Relaxed structures: R-3m BaGeF6(11-20) on P63/mmc MoSe2(0001)

3 cells of BaGeF6(11-20) on 9 of MoSe2(0001), with [2-201] along [5-4-10]; the film is strained by +1.1% and −4.9% in the plane and +1.4% along its normal. The learned potential PET-MAD placed the film on the substrate, for up to three pairs of terminations. DFT then relaxed up to 6 Å on each side of the interface, with the rest of the substrate held and the rest of the film rigid, and the same atoms of each slab alone.

The interface (15 Ba, 90 F, 15 Ge, 36 Mo and 72 Se atoms), relaxed in r2SCAN+rVV10:
228
Lattice="-1.655 8.5995 0 -9.9299 0 0 0 0 57.6" pbc="T T F"
Se -8.27 0.955 7.238
Se -4.96 0.955 7.238
Se -1.65 0.955 7.238
Se -9.925 3.822 7.238
Se -6.615 3.822 7.238
Se -3.305 3.822 7.238
Se -8.27 6.688 7.238
Se -4.96 6.688 7.238
Se -1.65 6.688 7.238
Mo -9.927 1.91 8.893
Mo -6.617 1.91 8.893
Mo -3.307 1.91 8.893
Mo -8.272 4.777 8.893
Mo -4.962 4.777 8.893
Mo -1.652 4.777 8.893
Mo -9.927 7.643 8.893
Mo -6.617 7.643 8.893
Mo -3.307 7.643 8.893
Se -8.273 0.954 10.542
Se -4.963 0.954 10.542
Se -1.653 0.954 10.542
Se -9.928 3.82 10.542
Se -6.617 3.82 10.542
Se -3.308 3.82 10.542
Se -8.273 6.687 10.542
Se -4.963 6.687 10.542
Se -1.653 6.687 10.542
Se -9.93 1.911 13.826
Se -6.62 1.911 13.826
Se -3.31 1.911 13.826
Se -8.275 4.777 13.826
Se -4.965 4.777 13.826
Se -1.655 4.777 13.826
Se -9.93 7.644 13.826
Se -6.62 7.644 13.826
Se -3.31 7.644 13.826
Mo -8.275 0.956 15.486
Mo -4.965 0.956 15.486
Mo -1.655 0.956 15.486
Mo -9.93 3.822 15.486
Mo -6.62 3.822 15.486
Mo -3.31 3.822 15.486
Mo -8.275 6.689 15.486
Mo -4.965 6.689 15.486
Mo -1.655 6.689 15.486
Se -9.93 1.911 17.145
Se -6.62 1.911 17.145
Se -3.31 1.911 17.145
Se -8.275 4.777 17.145
Se -4.965 4.777 17.145
Se -1.655 4.777 17.145
Se -9.93 7.644 17.145
Se -6.62 7.644 17.145
Se -3.31 7.644 17.145
Se -8.275 0.956 20.389
Se -4.965 0.956 20.389
Se -1.655 0.956 20.389
Se -9.93 3.822 20.389
Se -6.62 3.822 20.389
Se -3.31 3.822 20.389
Se -8.275 6.689 20.389
Se -4.965 6.689 20.389
Se -1.655 6.689 20.389
Mo -9.93 1.911 22.049
Mo -6.62 1.911 22.049
Mo -3.31 1.911 22.049
Mo -8.275 4.777 22.049
Mo -4.965 4.777 22.049
Mo -1.655 4.777 22.049
Mo -9.93 7.644 22.049
Mo -6.62 7.644 22.049
Mo -3.31 7.644 22.049
Se -8.275 0.956 23.708
Se -4.965 0.956 23.708
Se -1.655 0.956 23.708
Se -9.93 3.822 23.708
Se -6.62 3.822 23.708
Se -3.31 3.822 23.708
Se -8.275 6.689 23.708
Se -4.965 6.689 23.708
Se -1.655 6.689 23.708
Se -6.627 1.91 26.948
Se -3.322 1.911 26.948
Se -6.623 7.641 26.95
Se -3.314 7.639 26.948
Se -9.94 1.915 26.951
Se -8.282 4.772 26.954
Se -4.973 4.775 26.956
Se -1.658 4.776 26.955
Se -9.937 7.641 26.95
Mo -8.284 0.954 28.601
Mo -4.975 0.952 28.607
Mo -1.668 0.953 28.6
Mo -9.936 3.822 28.616
Mo -6.63 3.817 28.613
Mo -3.316 3.821 28.607
Mo -8.279 6.686 28.603
Mo -4.968 6.688 28.608
Mo -1.661 6.685 28.611
Se -9.945 1.901 30.263
Se -6.632 1.899 30.255
Se -3.321 1.914 30.26
Se -8.277 4.783 30.265
Se -4.971 4.776 30.269
Se -1.664 4.771 30.267
Se -6.624 7.637 30.261
Se -9.931 7.651 30.261
Se -3.313 7.65 30.252
F -2.663 0.329 32.983
F -5.272 0.636 32.999
F -6.528 3.259 32.986
F -9.14 3.467 33.005
F -10.359 6.035 32.997
F -3.042 6.275 32.981
Ge -3.963 0.468 34.189
F -8.091 1.545 34.172
F -3.666 2.256 34.21
Ge -7.828 3.341 34.196
F -2.021 4.385 34.221
F -7.559 5.133 34.232
Ge -1.74 6.173 34.188
F -5.911 7.278 34.173
F -11.4 7.969 34.168
Ba -0.919 1.879 34.315
Ba -4.788 4.766 34.324
Ba -8.651 7.638 34.311
F -2.718 0.263 35.491
F -5.197 0.642 35.504
F -6.577 3.137 35.492
F -9.065 3.493 35.511
F -10.433 6.017 35.503
F -2.987 6.38 35.489
F -7.666 0.265 36.673
F -0.256 0.66 36.676
F -1.595 3.12 36.678
F -4.12 3.533 36.681
F -5.458 6.002 36.673
F -7.982 6.409 36.683
Ge -8.924 0.46 37.947
F -3.169 1.561 37.932
Ba -5.89 1.895 37.915
F -8.614 2.224 37.941
Ge -2.855 3.325 37.946
F -7.028 4.433 37.926
Ba -9.751 4.76 37.914
F -2.543 5.09 37.936
Ge -6.718 6.198 37.947
F -10.889 7.295 37.934
Ba -3.682 7.626 37.915
F -6.403 7.961 37.944
F -7.652 0.281 39.199
F -0.262 0.634 39.203
F -1.584 3.147 39.199
F -4.124 3.501 39.203
F -5.446 6.014 39.199
F -7.985 6.367 39.203
F -2.689 0.284 40.352
F -5.23 0.638 40.353
F -6.551 3.151 40.352
F -9.091 3.505 40.353
F -10.412 6.017 40.352
F -3.023 6.371 40.353
Ge -3.959 0.459 41.619
F -8.105 1.553 41.618
Ba -0.926 1.894 41.618
F -3.675 2.231 41.622
Ge -7.821 3.325 41.619
F -2.037 4.419 41.618
Ba -4.788 4.76 41.618
F -7.536 5.098 41.622
Ge -1.752 6.192 41.619
F -5.899 7.286 41.618
Ba -8.649 7.627 41.618
F -11.398 7.964 41.622
F -2.688 0.281 42.884
F -5.227 0.634 42.889
F -6.549 3.147 42.884
F -9.089 3.501 42.889
F -10.411 6.014 42.884
F -3.021 6.367 42.889
F -7.654 0.284 44.038
F -0.265 0.638 44.039
F -1.586 3.151 44.038
F -4.126 3.505 44.039
F -5.447 6.017 44.038
F -7.988 6.371 44.039
Ge -8.924 0.455 45.291
F -3.172 1.558 45.301
F -8.611 2.219 45.318
Ge -2.856 3.321 45.291
F -7.033 4.425 45.301
F -2.542 5.086 45.318
Ge -6.718 6.188 45.291
F -10.895 7.291 45.301
F -6.404 7.952 45.318
Ba -5.894 1.893 45.352
Ba -9.755 4.759 45.352
Ba -3.687 7.626 45.352
F -7.66 0.252 46.556
F -0.253 0.647 46.564
F -1.592 3.119 46.556
F -4.114 3.514 46.564
F -5.454 5.985 46.556
F -7.976 6.38 46.564
F -2.726 0.291 47.786
F -5.205 0.65 47.799
F -6.588 3.158 47.786
F -9.066 3.517 47.799
F -10.449 6.024 47.786
F -2.998 6.383 47.799
Ba -0.928 1.893 48.934
Ba -4.79 4.759 48.934
Ba -8.651 7.626 48.934
Ge -3.961 0.459 49.112
F -8.095 1.534 49.071
F -3.687 2.251 49.1
Ge -7.822 3.326 49.112
F -2.026 4.4 49.071
F -7.549 5.118 49.1
Ge -1.754 6.192 49.112
F -5.888 7.267 49.071
F -11.41 7.984 49.1
F -2.651 0.343 50.305
F -5.261 0.554 50.317
F -6.513 3.209 50.305
F -9.123 3.421 50.317
F -10.375 6.076 50.305
F -3.055 6.287 50.317

The strained slab of R-3m BaGeF6(11-20) alone (15 Ba, 90 F and 15 Ge atoms), relaxed in r2SCAN+rVV10:
120
Lattice="-1.655 8.5995 0 -9.9299 0 0 0 0 30.72" pbc="T T F"
F -2.65 0.351 6.689
F -5.262 0.565 6.689
F -6.512 3.219 6.69
F -9.125 3.432 6.689
F -10.373 6.084 6.69
F -3.056 6.299 6.689
Ge -3.956 0.459 7.884
F -8.089 1.532 7.912
F -3.687 2.252 7.913
Ge -7.818 3.325 7.884
F -2.02 4.398 7.912
F -7.548 5.119 7.911
Ge -1.75 6.192 7.884
F -5.882 7.265 7.91
F -11.41 7.986 7.912
Ba -0.923 1.892 8.061
Ba -4.784 4.759 8.061
Ba -8.646 7.626 8.061
F -2.719 0.278 9.205
F -5.195 0.643 9.203
F -6.58 3.144 9.205
F -9.057 3.509 9.204
F -10.442 6.011 9.205
F -2.989 6.375 9.204
F -7.661 0.259 10.414
F -0.253 0.662 10.417
F -1.593 3.124 10.414
F -4.115 3.529 10.417
F -5.455 5.992 10.414
F -7.977 6.395 10.417
Ba -5.887 1.893 11.634
Ba -9.749 4.759 11.634
Ba -3.681 7.626 11.634
Ge -8.921 0.459 11.686
F -3.164 1.561 11.669
F -8.61 2.224 11.671
Ge -2.853 3.326 11.685
F -7.026 4.427 11.669
F -2.542 5.091 11.672
Ge -6.715 6.192 11.685
F -10.887 7.294 11.669
F -6.404 7.957 11.671
F -7.649 0.28 12.938
F -0.259 0.634 12.942
F -1.581 3.147 12.938
F -4.121 3.501 12.942
F -5.443 6.013 12.938
F -7.982 6.367 12.942
F -2.686 0.284 14.091
F -5.227 0.638 14.092
F -6.548 3.15 14.091
F -9.088 3.504 14.092
F -10.409 6.017 14.091
F -3.02 6.371 14.092
Ge -3.956 0.459 15.358
F -8.102 1.553 15.357
Ba -0.923 1.893 15.357
F -3.671 2.231 15.36
Ge -7.818 3.325 15.358
F -2.034 4.419 15.357
Ba -4.785 4.76 15.357
F -7.533 5.098 15.36
Ge -1.749 6.192 15.358
F -5.896 7.286 15.357
Ba -8.646 7.627 15.357
F -11.395 7.964 15.36
F -2.684 0.28 16.623
F -5.224 0.634 16.628
F -6.546 3.147 16.623
F -9.086 3.501 16.628
F -10.408 6.013 16.623
F -3.017 6.367 16.628
F -7.651 0.284 17.776
F -0.262 0.638 17.777
F -1.583 3.15 17.776
F -4.123 3.504 17.777
F -5.444 6.017 17.776
F -7.985 6.371 17.777
Ge -8.921 0.455 19.03
F -3.169 1.558 19.04
Ge -2.853 3.321 19.03
F -7.03 4.425 19.04
Ge -6.715 6.188 19.03
F -10.892 7.291 19.04
Ba -5.89 1.892 19.091
F -8.607 2.219 19.056
Ba -9.752 4.759 19.091
F -2.539 5.085 19.056
Ba -3.684 7.625 19.091
F -6.401 7.952 19.056
F -7.657 0.252 20.295
F -0.25 0.647 20.303
F -1.589 3.118 20.295
F -4.111 3.513 20.303
F -5.451 5.985 20.295
F -7.973 6.38 20.303
F -2.723 0.291 21.525
F -5.202 0.65 21.538
F -6.585 3.158 21.525
F -9.063 3.517 21.538
F -10.446 6.024 21.525
F -2.995 6.383 21.538
Ba -0.925 1.893 22.672
Ba -4.786 4.759 22.672
Ba -8.648 7.626 22.672
F -8.091 1.534 22.81
F -3.684 2.251 22.839
F -2.023 4.4 22.81
F -7.545 5.117 22.839
F -5.885 7.267 22.81
F -11.407 7.984 22.839
Ge -3.958 0.459 22.851
Ge -7.819 3.325 22.851
Ge -1.751 6.192 22.851
F -2.648 0.342 24.043
F -6.51 3.209 24.043
F -10.372 6.075 24.043
F -5.258 0.554 24.056
F -9.12 3.421 24.056
F -3.051 6.287 24.056
